Monoclinic Fr2MnCdBrCl5 from first principles

Fr2MnCdBrCl5 was derived from FrMnCl3 (P63/mmc; itself a constructed crystal) by replacing 16.7% of the Cl by Br in an ordered pattern, then replacing 50% of the Mn by Cd in an ordered pattern.

Structure relaxed by HSE06 in our DFT code. Also run on that structure: LDA+U (VASP; U = 4.5 eV on Mn d). Relaxed separately: r2SCAN (our DFT code).

Computing times, on virtual CPUs of a shared AMD EPYC server
Method | k-points | One run
HSE06 (our DFT code) | 2×2×3 | 2.5 min on 2 CPUs
r2SCAN (our DFT code) | 4×4×5 | 2.5 min on 2 CPUs
LDA+U (VASP) | 4×4×5 | not given
r2SCAN+rVV10 (our DFT code) | 4×4×5 | 76 s on 2 CPUs
SCAN+rVV10 (VASP) | 4×4×5 | not given
DD-RSH-CAM (our DFT code) | 3×3×3 | 3 min on 4 CPUs
One run is the wall time to compute the 10-atom cell from scratch, at fixed geometry with those k-points, plus any analysis of its bands, orbitals and charges, which differs between methods. One run of DD-RSH-CAM (our DFT code) leaves out the run for its permittivity. Semilocal runs correct the energies, forces and stresses of HSE06 (our DFT code) for a coarse k-mesh, and a single run's time leaves them out.

The formation energy's elemental references include the Br2 molecule and antiferromagnetic fcc Mn. The HSE06 k-mesh is coarse, which can put its gap about 0.05 eV off. Bulk Fr2MnCdBrCl5 was computed with parallel spins. At its relaxed geometry under PBEsol, the lower of two antiparallel starts ends within 15 meV per magnetic atom, so the true order is left open.

Band gap (eV): HSE06 gives 4.41, r2SCAN gives 3.40, LDA+U gives 3.06
Formation energy (eV/atom): HSE06 gives −1.701, r2SCAN gives −1.822
Spin moment per atom (μB): HSE06 gives 0.50, r2SCAN gives 0.50, LDA+U gives 0.50
Volume per atom (Å³): HSE06 gives 32.85, r2SCAN gives 31.58

The hybrid DD-RSH-CAM in our DFT code disagrees on the band gap, giving 6.47 eV.

At 0 K, HSE06 finds no imaginary vibration at the zone centre.

data_Fr2MnCdBrCl5
_symmetry_space_group_name_H-M 'Cm'
_symmetry_Int_Tables_number 8
_cell_length_a 13.201
_cell_length_b 7.642
_cell_length_c 6.512
_cell_angle_alpha 90
_cell_angle_beta 90.23
_cell_angle_gamma 90
loop_
_atom_site_label
_atom_site_fract_x
_atom_site_fract_y
_atom_site_fract_z
Br1 0.1659 0 0.7462
Cl1 0.8437 0 0.2557
Cl2 0.0739 0.2311 0.2619
Cl3 0.4234 0.2707 0.739
Cd1 0.9994 0 0.0004
Mn1 0.9963 0 0.4972
Fr1 0.6658 0 0.7487
Fr2 0.3344 0 0.25